Relaxed structures from a DFT study of O at the Σ5 (001) twist grain boundary in bcc Mo

They can include metastable forms and reference structures, such as a clean host or a free molecule. Learned potentials proposed many of the starting structures, and made any amorphous part.

A periodic cell (Mo164O), relaxed in r2SCAN with the first 32 atoms held:
165
Lattice="9.9636 0 0 0 9.9636 0 -1.9842 1.9842 26.1971" pbc="T T T"
Mo 8.542 0.077 0
Mo 5.398 1.915 0
Mo 3.56 5.059 0
Mo 0.416 6.897 0
Mo 2.547 2.244 0.391
Mo 6.412 4.729 0.389
Mo 7.529 7.226 0.391
Mo 1.431 9.711 0.389
Mo 3.637 0.346 1.726
Mo 0.344 1.646 1.73
Mo 8.619 5.328 1.726
Mo 5.326 6.629 1.73
Mo 7.367 2.426 1.924
Mo 4.48 3.487 1.946
Mo 1.596 4.55 1.923
Mo 2.384 7.408 1.924
Mo 9.462 8.469 1.946
Mo 6.578 9.532 1.923
Mo 4.986 2.981 24.251
Mo 1.066 5.079 24.274
Mo 3.925 5.868 24.273
Mo 0.004 7.963 24.251
Mo 6.049 10.062 24.274
Mo -1.057 10.85 24.273
Mo 1.845 2.138 24.471
Mo -1.837 3.827 24.467
Mo 6.827 7.12 24.471
Mo 3.145 8.81 24.467
Mo 6.228 4.914 25.808
Mo -1.239 6.03 25.807
Mo 1.246 9.896 25.808
Mo 3.743 11.012 25.807
Mo 8.487 0.498 3.412
Mo 5.456 1.499 3.407
Mo 2.485 2.455 3.396
Mo 9.467 3.489 3.401
Mo 6.479 4.522 3.392
Mo 3.508 5.479 3.413
Mo 0.475 6.481 3.405
Mo 7.463 7.436 3.393
Mo 4.481 8.472 3.401
Mo 1.499 9.508 3.39
Mo 3.485 0.495 4.943
Mo 0.494 1.511 4.938
Mo 8.468 5.474 4.932
Mo 5.474 6.492 4.941
Mo 7.467 2.495 4.98
Mo 4.485 3.493 4.999
Mo 1.503 4.487 4.988
Mo 2.488 7.479 4.98
Mo 9.464 8.475 4.983
Mo 6.475 9.472 4.988
Mo 8.466 0.505 6.542
Mo 5.474 1.502 6.54
Mo 2.494 2.498 6.545
Mo 9.466 3.498 6.531
Mo 6.471 4.495 6.532
Mo 0.494 6.482 6.516
Mo 7.465 7.478 6.534
Mo 4.483 8.473 6.534
Mo 1.491 9.479 6.524
Mo 3.489 5.476 6.552
Mo 0.497 1.513 8.083
Mo 7.474 2.493 8.098
Mo 1.503 4.502 8.142
Mo 8.446 5.485 8.08
Mo 5.48 6.491 8.089
Mo 2.499 7.486 8.099
Mo -0.52 8.449 8.079
Mo 6.47 9.479 8.149
Mo 3.473 10.466 8.099
Mo 4.493 3.49 8.152
Mo 0.485 6.477 9.589
Mo 1.434 9.451 9.625
Mo 5.478 1.496 9.663
Mo 2.522 2.556 9.703
Mo -0.471 3.51 9.653
Mo 6.455 4.487 9.658
Mo 3.483 5.446 9.714
Mo 7.483 7.519 9.705
Mo 4.501 8.48 9.667
Mo 8.414 10.436 9.674
Mo 5.498 6.482 11.133
O -0.147 9.717 11.058
Mo 0.589 1.691 11.151
Mo 7.598 2.572 11.17
Mo 8.358 5.402 11.188
Mo 2.629 7.562 11.181
Mo 3.354 10.375 11.177
Mo 4.703 3.283 11.384
Mo 6.252 9.646 11.409
Mo 1.232 4.784 11.462
Mo -0.004 7.79 11.759
Mo 2.452 2.798 12.704
Mo 3.593 5.199 12.661
Mo 7.439 7.734 12.665
Mo 8.552 10.156 12.663
Mo -0.392 3.003 13.173
Mo 6.337 4.966 13.182
Mo 4.68 7.96 13.186
Mo 1.308 10.008 13.333
Mo 6.757 2.045 13.459
Mo 1.865 6.972 13.546
Mo 4.223 10.901 13.467
Mo -0.813 5.842 13.558
Mo 4.856 3.096 14.841
Mo 6.111 9.834 14.83
Mo 1.137 4.825 14.869
Mo -0.09 8.051 14.886
Mo 1.946 1.889 15.047
Mo 4.054 6.043 15.038
Mo 6.939 6.876 15.027
Mo 2.991 8.963 15.015
Mo -0.962 11.013 15.007
Mo 7.967 3.956 15.053
Mo 6.941 1.973 16.506
Mo -0.004 2.981 16.529
Mo 2.999 3.968 16.524
Mo 5.989 4.952 16.527
Mo -0.957 5.963 16.541
Mo 1.97 6.957 16.536
Mo 4.986 7.977 16.519
Mo 7.977 8.95 16.504
Mo 1.001 9.927 16.54
Mo 4.027 10.944 16.511
Mo 1.998 1.972 18.111
Mo 4.979 2.976 18.058
Mo 7.974 3.971 18.112
Mo 1.011 4.964 18.068
Mo 3.995 5.965 18.1
Mo 6.978 6.959 18.101
Mo -0.006 7.959 18.067
Mo 2.996 8.951 18.102
Mo 5.992 9.948 18.056
Mo -0.991 10.946 18.09
Mo 6.975 1.981 19.649
Mo 0.004 2.975 19.662
Mo 2.995 3.968 19.657
Mo 5.988 4.967 19.666
Mo -0.99 5.965 19.667
Mo 1.997 6.963 19.657
Mo 4.987 7.96 19.661
Mo 7.975 8.952 19.65
Mo 1.005 9.948 19.668
Mo 3.991 10.947 19.656
Mo 4.986 2.977 21.202
Mo 1.001 4.974 21.212
Mo 3.99 5.964 21.218
Mo 0.004 7.961 21.205
Mo 5.983 9.958 21.209
Mo -0.993 10.945 21.214
Mo 1.988 1.982 21.26
Mo 7.985 3.972 21.26
Mo 6.97 6.965 21.256
Mo 3.005 8.953 21.258
Mo 6.977 2.004 22.785
Mo 0.005 2.978 22.795
Mo 2.997 3.955 22.791
Mo 6.022 4.978 22.806
Mo -1.029 5.962 22.805
Mo 1.995 6.986 22.786
Mo 4.987 7.962 22.794
Mo 7.978 8.936 22.79
Mo 1.041 9.959 22.806
Mo 3.954 10.945 22.801

A periodic cell (Mo164O), relaxed in r2SCAN with the first 32 atoms held:
165
Lattice="9.9636 0 0 0 9.9636 0 -1.9842 1.9842 26.1971" pbc="T T T"
Mo 8.542 0.077 0
Mo 5.398 1.915 0
Mo 3.56 5.059 0
Mo 0.416 6.897 0
Mo 2.547 2.244 0.391
Mo 6.412 4.729 0.389
Mo 7.529 7.226 0.391
Mo 1.431 9.711 0.389
Mo 3.637 0.346 1.726
Mo 0.344 1.646 1.73
Mo 8.619 5.328 1.726
Mo 5.326 6.629 1.73
Mo 7.367 2.426 1.924
Mo 4.48 3.487 1.946
Mo 1.596 4.55 1.923
Mo 2.384 7.408 1.924
Mo 9.462 8.469 1.946
Mo 6.578 9.532 1.923
Mo 4.986 2.981 24.251
Mo 1.066 5.079 24.274
Mo 3.925 5.868 24.273
Mo 0.004 7.963 24.251
Mo 6.049 10.062 24.274
Mo -1.057 10.85 24.273
Mo 1.845 2.138 24.471
Mo -1.837 3.827 24.467
Mo 6.827 7.12 24.471
Mo 3.145 8.81 24.467
Mo 6.228 4.914 25.808
Mo -1.239 6.03 25.807
Mo 1.246 9.896 25.808
Mo 3.743 11.012 25.807
Mo 8.491 0.492 3.412
Mo 5.455 1.494 3.404
Mo 2.48 2.451 3.394
Mo 9.463 3.486 3.404
Mo 6.478 4.519 3.391
Mo 3.506 5.474 3.415
Mo 0.476 6.477 3.408
Mo 7.466 7.429 3.394
Mo 4.48 8.465 3.403
Mo 1.499 9.499 3.389
Mo 3.485 0.481 4.94
Mo 0.495 1.499 4.941
Mo 8.469 5.465 4.941
Mo 5.475 6.48 4.939
Mo 7.467 2.486 4.974
Mo 4.478 3.481 4.995
Mo 1.496 4.475 4.992
Mo 2.487 7.463 4.983
Mo 9.471 8.46 4.997
Mo 6.481 9.456 4.976
Mo 5.474 1.488 6.516
Mo 2.488 2.489 6.543
Mo -0.496 3.478 6.537
Mo 6.472 4.474 6.527
Mo 0.495 6.469 6.542
Mo 7.474 7.459 6.536
Mo 4.485 8.457 6.529
Mo 1.493 9.464 6.529
Mo 8.476 10.45 6.542
Mo 3.484 5.466 6.552
Mo 0.491 1.478 8.09
Mo 7.493 2.483 8.087
Mo 4.474 3.464 8.145
Mo 8.463 5.475 8.092
Mo 5.475 6.456 8.084
Mo 2.5 7.465 8.107
Mo 6.496 9.482 8.076
Mo 3.475 10.446 8.093
Mo 1.483 4.476 8.15
Mo -0.494 8.45 8.153
Mo 5.49 1.494 9.59
Mo 6.449 4.457 9.649
Mo 4.541 8.481 9.632
Mo 2.493 2.521 9.71
Mo -0.477 3.481 9.665
Mo 3.454 5.41 9.706
Mo 0.498 6.474 9.663
Mo 7.524 7.493 9.67
Mo 1.476 9.452 9.663
Mo 8.457 10.411 9.708
Mo 0.48 1.488 11.136
O 6.123 8.214 11.06
Mo 7.58 2.561 11.186
Mo 8.341 5.394 11.174
Mo 5.389 6.274 11.152
Mo 2.62 7.554 11.172
Mo 3.344 10.369 11.186
Mo 1.275 4.686 11.387
Mo -0.277 8.286 11.409
Mo 4.744 3.183 11.458
Mo 5.979 10.14 11.759
Mo 2.387 2.772 12.661
Mo 3.528 5.171 12.706
Mo 7.388 7.776 12.663
Mo 8.503 10.197 12.667
Mo -0.358 3.005 13.174
Mo 6.381 4.961 13.173
Mo 1.309 9.967 13.18
Mo 4.674 7.926 13.33
Mo -0.77 5.927 13.46
Mo 1.762 7.034 13.466
Mo 4.12 10.96 13.549
Mo 6.796 2.125 13.557
Mo 1.13 4.867 14.835
Mo -0.127 8.095 14.836
Mo 4.849 3.139 14.874
Mo 6.076 9.874 14.884
Mo 1.931 1.92 15.037
Mo 4.04 6.076 15.046
Mo 6.948 6.913 15.007
Mo 2.996 8.968 15.016
Mo -0.953 11.051 15.026
Mo 7.984 4.012 15.053
Mo 6.944 2 16.536
Mo -0.003 3.013 16.52
Mo 2.986 3.995 16.523
Mo 5.989 4.982 16.534
Mo -0.955 5.992 16.51
Mo 1.958 6.983 16.506
Mo 4.985 8 16.534
Mo 7.971 8.976 16.505
Mo 0.998 9.951 16.523
Mo 4.015 10.971 16.541
Mo 1.994 1.995 18.107
Mo 4.974 3 18.064
Mo 7.975 3.989 18.112
Mo 1.006 4.988 18.059
Mo 3.99 5.988 18.103
Mo 6.979 6.978 18.097
Mo -0.008 7.979 18.054
Mo 2.99 8.972 18.103
Mo 5.99 9.968 18.071
Mo -0.99 10.964 18.093
Mo 1.992 6.98 19.647
Mo 6.973 1.998 19.658
Mo 0 2.994 19.66
Mo 2.99 3.986 19.656
Mo 5.985 4.985 19.668
Mo -0.992 5.982 19.658
Mo 4.983 7.975 19.662
Mo 7.975 8.966 19.65
Mo 1.003 9.964 19.666
Mo 3.987 10.963 19.666
Mo 4.986 2.991 21.204
Mo 1 4.988 21.208
Mo 3.988 5.974 21.219
Mo 0.004 7.972 21.202
Mo 5.981 9.968 21.213
Mo -0.993 10.956 21.215
Mo 1.987 1.993 21.258
Mo 7.986 3.983 21.26
Mo 6.971 6.976 21.255
Mo 3.003 8.964 21.258
Mo 6.976 2.01 22.787
Mo 0.004 2.986 22.794
Mo 2.995 3.96 22.79
Mo 6.021 4.985 22.807
Mo -1.03 5.97 22.803
Mo 1.994 6.991 22.785
Mo 4.986 7.968 22.795
Mo 7.978 8.943 22.789
Mo 1.038 9.966 22.807
Mo 3.951 10.951 22.804

A periodic cell (Mo164O), relaxed in r2SCAN with the first 32 atoms held:
165
Lattice="9.9636 0 0 0 9.9636 0 -1.9842 1.9842 26.1971" pbc="T T T"
Mo 8.542 0.077 0
Mo 5.398 1.915 0
Mo 3.56 5.059 0
Mo 0.416 6.897 0
Mo 2.547 2.244 0.391
Mo 6.412 4.729 0.389
Mo 7.529 7.226 0.391
Mo 1.431 9.711 0.389
Mo 3.637 0.346 1.726
Mo 0.344 1.646 1.73
Mo 8.619 5.328 1.726
Mo 5.326 6.629 1.73
Mo 7.367 2.426 1.924
Mo 4.48 3.487 1.946
Mo 1.596 4.55 1.923
Mo 2.384 7.408 1.924
Mo 9.462 8.469 1.946
Mo 6.578 9.532 1.923
Mo 4.986 2.981 24.251
Mo 1.066 5.079 24.274
Mo 3.925 5.868 24.273
Mo 0.004 7.963 24.251
Mo 6.049 10.062 24.274
Mo -1.057 10.85 24.273
Mo 1.845 2.138 24.471
Mo -1.837 3.827 24.467
Mo 6.827 7.12 24.471
Mo 3.145 8.81 24.467
Mo 6.228 4.914 25.808
Mo -1.239 6.03 25.807
Mo 1.246 9.896 25.808
Mo 3.743 11.012 25.807
Mo 8.488 0.495 3.412
Mo 5.457 1.496 3.403
Mo 2.482 2.449 3.39
Mo 9.464 3.488 3.4
Mo 6.48 4.52 3.388
Mo 3.508 5.479 3.409
Mo 0.474 6.479 3.403
Mo 7.465 7.434 3.393
Mo 4.481 8.469 3.396
Mo 1.498 9.504 3.386
Mo 3.487 0.487 4.941
Mo 0.494 1.503 4.94
Mo 8.466 5.47 4.938
Mo 5.476 6.487 4.939
Mo 7.47 2.487 4.978
Mo 4.486 3.486 4.989
Mo 1.497 4.481 4.982
Mo 2.486 7.472 4.98
Mo 9.463 8.467 4.995
Mo 6.482 9.463 4.988
Mo 5.475 1.491 6.519
Mo 2.485 2.491 6.53
Mo 9.464 3.483 6.529
Mo 6.477 4.486 6.523
Mo 3.494 5.471 6.537
Mo 0.494 6.476 6.519
Mo 7.478 7.47 6.545
Mo 4.491 8.461 6.524
Mo 1.485 9.473 6.519
Mo 8.465 10.456 6.553
Mo 0.498 1.497 8.086
Mo 7.496 2.49 8.101
Mo 4.504 3.475 8.11
Mo 1.474 4.489 8.108
Mo 8.443 5.476 8.094
Mo 5.477 6.471 8.086
Mo 2.514 7.467 8.098
Mo -0.496 8.462 8.142
Mo 6.476 9.465 8.139
Mo 3.463 10.461 8.091
Mo 5.485 1.482 9.597
Mo 0.493 6.484 9.598
Mo 4.515 8.475 9.647
Mo 1.465 9.452 9.641
Mo 2.504 2.513 9.667
Mo -0.457 3.482 9.668
Mo 6.437 4.482 9.662
Mo 3.474 5.449 9.668
Mo 7.491 7.523 9.711
Mo 8.451 10.404 9.714
Mo 0.476 1.448 11.122
O 2.993 3.981 11.11
Mo 5.506 6.515 11.122
Mo 7.573 2.581 11.167
Mo 8.367 5.382 11.17
Mo 2.623 7.588 11.194
Mo 3.352 10.333 11.2
Mo -0.22 8.206 11.428
Mo 6.202 9.722 11.431
Mo 4.855 2.924 11.629
Mo 1.125 5.028 11.626
Mo 2.335 2.715 12.7
Mo 3.648 5.248 12.701
Mo 7.415 7.759 12.663
Mo 8.53 10.169 12.663
Mo -0.331 2.999 13.158
Mo 6.321 4.96 13.157
Mo 4.693 7.948 13.229
Mo 1.291 9.979 13.236
Mo 6.81 2.027 13.521
Mo -0.819 5.936 13.522
Mo 1.824 7.027 13.502
Mo 4.165 10.899 13.504
Mo 6.102 9.841 14.85
Mo 4.87 3.09 14.866
Mo 1.121 4.867 14.861
Mo -0.112 8.081 14.854
Mo 1.933 1.901 15.04
Mo 7.978 3.981 15.037
Mo 4.059 6.058 15.038
Mo 6.931 6.895 15.038
Mo 2.996 8.963 15.029
Mo -0.94 11.026 15.04
Mo 6.948 1.984 16.526
Mo -0.005 3.005 16.523
Mo 2.995 3.979 16.517
Mo 5.995 4.954 16.529
Mo -0.958 5.974 16.53
Mo 1.965 6.967 16.522
Mo 4.986 7.986 16.534
Mo 7.977 8.96 16.514
Mo 1.004 9.936 16.54
Mo 4.026 10.955 16.527
Mo 1.998 1.985 18.106
Mo 4.979 2.984 18.066
Mo 7.977 3.978 18.109
Mo 1.009 4.976 18.068
Mo 3.994 5.973 18.098
Mo 6.981 6.966 18.11
Mo -0.003 7.967 18.059
Mo 2.995 8.96 18.107
Mo 5.992 9.957 18.062
Mo -0.988 10.954 18.103
Mo 6.977 1.989 19.656
Mo 0.004 2.984 19.662
Mo 2.994 3.975 19.655
Mo 5.987 4.974 19.667
Mo -0.991 5.972 19.665
Mo 1.995 6.969 19.653
Mo 4.986 7.967 19.665
Mo 7.976 8.958 19.655
Mo 1.006 9.954 19.671
Mo 3.991 10.954 19.662
Mo 4.987 2.983 21.205
Mo 1.002 4.98 21.212
Mo 3.99 5.968 21.218
Mo 0.006 7.964 21.203
Mo 5.983 9.962 21.21
Mo -0.992 10.949 21.22
Mo 1.989 1.987 21.259
Mo 7.987 3.976 21.259
Mo 6.971 6.969 21.261
Mo 3.005 8.958 21.259
Mo 6.977 2.007 22.787
Mo 0.005 2.983 22.796
Mo 2.997 3.957 22.79
Mo 6.022 4.98 22.807
Mo -1.029 5.965 22.805
Mo 1.996 6.988 22.785
Mo 4.987 7.965 22.796
Mo 7.979 8.938 22.79
Mo 1.041 9.962 22.808
Mo 3.953 10.947 22.803

A periodic cell (Mo164O), relaxed in r2SCAN with the first 32 atoms held:
165
Lattice="9.9636 0 0 0 9.9636 0 -1.9842 1.9842 26.1971" pbc="T T T"
Mo 8.542 0.077 0
Mo 5.398 1.915 0
Mo 3.56 5.059 0
Mo 0.416 6.897 0
Mo 2.547 2.244 0.391
Mo 6.412 4.729 0.389
Mo 7.529 7.226 0.391
Mo 1.431 9.711 0.389
Mo 3.637 0.346 1.726
Mo 0.344 1.646 1.73
Mo 8.619 5.328 1.726
Mo 5.326 6.629 1.73
Mo 7.367 2.426 1.924
Mo 4.48 3.487 1.946
Mo 1.596 4.55 1.923
Mo 2.384 7.408 1.924
Mo 9.462 8.469 1.946
Mo 6.578 9.532 1.923
Mo 4.986 2.981 24.251
Mo 1.066 5.079 24.274
Mo 3.925 5.868 24.273
Mo 0.004 7.963 24.251
Mo 6.049 10.062 24.274
Mo -1.057 10.85 24.273
Mo 1.845 2.138 24.471
Mo -1.837 3.827 24.467
Mo 6.827 7.12 24.471
Mo 3.145 8.81 24.467
Mo 6.228 4.914 25.808
Mo -1.239 6.03 25.807
Mo 1.246 9.896 25.808
Mo 3.743 11.012 25.807
Mo 8.487 0.489 3.414
Mo 5.457 1.494 3.409
Mo 2.484 2.446 3.392
Mo 9.462 3.481 3.399
Mo 6.481 4.517 3.391
Mo 3.508 5.473 3.41
Mo 0.474 6.475 3.406
Mo 7.464 7.429 3.396
Mo 4.482 8.465 3.405
Mo 1.497 9.499 3.39
Mo 3.488 0.479 4.933
Mo 0.493 1.496 4.934
Mo 8.469 5.462 4.937
Mo 5.478 6.478 4.934
Mo 7.467 2.482 4.978
Mo 4.484 3.477 4.992
Mo 1.498 4.474 4.965
Mo 2.487 7.463 4.976
Mo 9.464 8.461 4.99
Mo 6.479 9.456 4.989
Mo 5.482 1.482 6.542
Mo 2.494 2.472 6.526
Mo 9.465 3.47 6.525
Mo 6.474 4.476 6.531
Mo 3.49 5.465 6.539
Mo 0.489 6.466 6.535
Mo 7.468 7.462 6.54
Mo 4.486 8.459 6.538
Mo 1.491 9.454 6.527
Mo 8.472 10.441 6.547
Mo 0.499 1.476 8.079
Mo 7.473 2.473 8.104
Mo 4.489 3.461 8.139
Mo 1.493 4.471 8.069
Mo 8.463 5.466 8.09
Mo 5.482 6.465 8.086
Mo 2.491 7.455 8.094
Mo -0.503 8.448 8.14
Mo 6.477 9.459 8.147
Mo 3.487 10.439 8.085
Mo -0.481 3.463 9.645
Mo 5.486 1.477 9.675
Mo 2.499 2.496 9.661
Mo 6.461 4.468 9.679
Mo 3.484 5.413 9.672
Mo 0.492 6.457 9.662
Mo 7.474 7.492 9.69
Mo 4.502 8.435 9.674
Mo 1.477 9.44 9.662
Mo 8.466 10.409 9.688
Mo 0.495 1.447 11.14
Mo 1.388 4.545 11.101
Mo 5.454 6.45 11.148
Mo 3.42 10.347 11.15
Mo 7.609 2.564 11.188
Mo 8.358 5.397 11.181
Mo 2.58 7.48 11.171
Mo 4.655 3.325 11.365
Mo -0.363 8.31 11.363
Mo 6.336 9.624 11.365
Mo 2.498 2.522 12.674
Mo 7.383 7.726 12.688
Mo 8.555 10.241 12.71
Mo 3.469 5.182 12.751
Mo 1.507 9.769 13.008
O 1.509 4.274 13.116
Mo 6.308 4.96 13.138
Mo 4.548 7.989 13.085
Mo -0.332 3.079 13.159
Mo 6.75 2.086 13.489
Mo -0.824 6.024 13.485
Mo 1.711 7.156 13.528
Mo 4.291 10.837 13.52
Mo 4.836 3.131 14.839
Mo -0.194 8.179 14.848
Mo 6.193 9.79 14.82
Mo 7.967 4.003 15.026
Mo 1.075 4.941 15.038
Mo 4.046 6.096 15.014
Mo 6.898 6.884 15.031
Mo -0.905 11.098 15.014
Mo 1.957 1.866 15.063
Mo 3.016 8.967 15.075
Mo 6.946 2.003 16.494
Mo -0.001 3.031 16.534
Mo 2.987 3.999 16.524
Mo 5.978 4.966 16.524
Mo -0.968 6.002 16.533
Mo 1.958 6.987 16.536
Mo 4.985 7.993 16.534
Mo 1.006 9.96 16.538
Mo 4.037 10.973 16.507
Mo 7.971 8.985 16.552
Mo 1.994 2.002 18.114
Mo 4.972 2.999 18.05
Mo 7.97 3.995 18.105
Mo 1 4.995 18.11
Mo 3.987 5.989 18.099
Mo 6.97 6.974 18.109
Mo -0.008 7.988 18.066
Mo 2.997 8.982 18.124
Mo 5.992 9.974 18.053
Mo -0.993 10.979 18.098
Mo 6.971 2.003 19.647
Mo -0.001 3 19.668
Mo 2.993 3.987 19.658
Mo 5.983 4.984 19.669
Mo -0.999 5.988 19.666
Mo 1.994 6.986 19.661
Mo 4.987 7.979 19.665
Mo 7.972 8.973 19.665
Mo 1.002 9.97 19.672
Mo 3.988 10.965 19.656
Mo 4.987 2.992 21.203
Mo 0.999 4.989 21.226
Mo 3.989 5.977 21.22
Mo 0.003 7.976 21.207
Mo 5.981 9.971 21.209
Mo -0.995 10.959 21.219
Mo 1.987 1.996 21.26
Mo 7.984 3.984 21.26
Mo 6.968 6.977 21.262
Mo 3.003 8.967 21.267
Mo 6.975 2.011 22.784
Mo 0.003 2.986 22.798
Mo 2.997 3.961 22.791
Mo 6.02 4.983 22.807
Mo -1.032 5.971 22.804
Mo 1.995 6.994 22.79
Mo 4.987 7.969 22.796
Mo 7.978 8.944 22.791
Mo 1.038 9.969 22.808
Mo 3.952 10.953 22.802

A periodic cell (Mo164O), relaxed in r2SCAN with the first 32 atoms held:
165
Lattice="9.9636 0 0 0 9.9636 0 -1.9842 1.9842 26.1971" pbc="T T T"
Mo 8.542 0.077 0
Mo 5.398 1.915 0
Mo 3.56 5.059 0
Mo 0.416 6.897 0
Mo 2.547 2.244 0.391
Mo 6.412 4.729 0.389
Mo 7.529 7.226 0.391
Mo 1.431 9.711 0.389
Mo 3.637 0.346 1.726
Mo 0.344 1.646 1.73
Mo 8.619 5.328 1.726
Mo 5.326 6.629 1.73
Mo 7.367 2.426 1.924
Mo 4.48 3.487 1.946
Mo 1.596 4.55 1.923
Mo 2.384 7.408 1.924
Mo 9.462 8.469 1.946
Mo 6.578 9.532 1.923
Mo 4.986 2.981 24.251
Mo 1.066 5.079 24.274
Mo 3.925 5.868 24.273
Mo 0.004 7.963 24.251
Mo 6.049 10.062 24.274
Mo -1.057 10.85 24.273
Mo 1.845 2.138 24.471
Mo -1.837 3.827 24.467
Mo 6.827 7.12 24.471
Mo 3.145 8.81 24.467
Mo 6.228 4.914 25.808
Mo -1.239 6.03 25.807
Mo 1.246 9.896 25.808
Mo 3.743 11.012 25.807
Mo 8.485 0.495 3.414
Mo 5.453 1.496 3.406
Mo 2.48 2.451 3.39
Mo 9.459 3.487 3.401
Mo 6.476 4.524 3.388
Mo 3.502 5.479 3.41
Mo 0.469 6.479 3.405
Mo 7.461 7.437 3.395
Mo 4.479 8.469 3.401
Mo 1.495 9.504 3.39
Mo 3.48 0.488 4.937
Mo 0.486 1.506 4.931
Mo 8.46 5.471 4.936
Mo 5.468 6.489 4.938
Mo 7.46 2.49 4.975
Mo 4.477 3.487 4.979
Mo 1.489 4.485 4.981
Mo 2.478 7.474 4.975
Mo 9.457 8.468 4.994
Mo 6.472 9.464 4.985
Mo 5.466 1.495 6.538
Mo 2.476 2.49 6.527
Mo 9.453 3.487 6.529
Mo 6.46 4.491 6.523
Mo 3.474 5.482 6.537
Mo 0.48 6.479 6.53
Mo 7.46 7.477 6.54
Mo 4.475 8.47 6.533
Mo 1.48 9.468 6.527
Mo 8.461 10.459 6.549
Mo 0.475 1.491 8.074
Mo 7.455 2.492 8.09
Mo 4.467 3.484 8.089
Mo 1.473 4.493 8.127
Mo 8.443 5.479 8.092
Mo 5.461 6.48 8.092
Mo 2.484 7.48 8.094
Mo -0.512 8.456 8.146
Mo 6.462 9.476 8.143
Mo 3.47 10.464 8.091
Mo 0.476 6.48 9.638
Mo 5.462 1.5 9.67
Mo 2.475 2.528 9.657
Mo -0.498 3.479 9.662
Mo 6.43 4.486 9.656
Mo 3.458 5.452 9.665
Mo 7.458 7.503 9.697
Mo 4.496 8.473 9.676
Mo 1.469 9.464 9.655
Mo 8.451 10.411 9.695
Mo 0.497 1.471 11.122
Mo 7.593 2.53 11.128
Mo 4.522 3.408 11.159
Mo 8.328 5.388 11.181
Mo 5.46 6.483 11.169
Mo 2.578 7.552 11.162
Mo 3.362 10.4 11.184
Mo 1.277 4.687 11.355
Mo -0.324 8.25 11.373
Mo 6.329 9.617 11.36
Mo 2.306 2.778 12.664
Mo 3.441 5.308 12.709
Mo 7.379 7.698 12.701
Mo 8.594 10.155 12.676
Mo 6.382 4.824 13.044
O 5.2 2.97 13.076
Mo 4.507 8.136 13.062
Mo 1.474 9.902 13.119
Mo -0.302 2.974 13.192
Mo 4.284 1.018 13.441
Mo 6.951 1.982 13.521
Mo -0.778 5.889 13.488
Mo 1.744 7.061 13.505
Mo 1.154 4.844 14.831
Mo -0.152 8.104 14.836
Mo 6.137 9.793 14.83
Mo 1.991 1.9 15.021
Mo 4.066 6.084 15.017
Mo 6.906 6.834 15.005
Mo 3.019 8.992 15.05
Mo -0.879 11.021 15.048
Mo 4.923 3.093 15.094
Mo 8.021 3.984 15.056
Mo 6.972 1.979 16.533
Mo 0.029 3.002 16.53
Mo 3.011 3.988 16.534
Mo -0.943 5.975 16.511
Mo 1.974 6.969 16.503
Mo 5 7.982 16.51
Mo 7.992 8.956 16.517
Mo 1.032 9.942 16.527
Mo 4.053 10.958 16.527
Mo 6.004 4.963 16.553
Mo 0.007 7.966 18.046
Mo 2.014 1.985 18.109
Mo 4.996 2.987 18.123
Mo 7.993 3.975 18.118
Mo 1.019 4.982 18.059
Mo 4.003 5.978 18.099
Mo 6.995 6.966 18.1
Mo 3.006 8.957 18.111
Mo 6.007 9.954 18.061
Mo -0.968 10.953 18.105
Mo 2.003 6.975 19.647
Mo 6.993 1.985 19.662
Mo 0.018 2.985 19.666
Mo 3.003 3.982 19.662
Mo 6.001 4.976 19.676
Mo -0.977 5.971 19.658
Mo 4.996 7.967 19.66
Mo 7.987 8.952 19.654
Mo 1.012 9.954 19.664
Mo 4 10.953 19.664
Mo 4.995 2.984 21.221
Mo 1.007 4.982 21.213
Mo 3.996 5.97 21.22
Mo 0.013 7.966 21.199
Mo 5.991 9.962 21.212
Mo -0.983 10.949 21.223
Mo 1.996 1.987 21.261
Mo 7.995 3.976 21.264
Mo 6.977 6.97 21.26
Mo 3.013 8.957 21.263
Mo 6.983 2.006 22.789
Mo 0.009 2.983 22.797
Mo 3 3.958 22.792
Mo 6.026 4.982 22.81
Mo -1.023 5.966 22.801
Mo 1.999 6.99 22.782
Mo 4.99 7.964 22.794
Mo 7.983 8.937 22.788
Mo 1.042 9.962 22.805
Mo 3.956 10.947 22.804
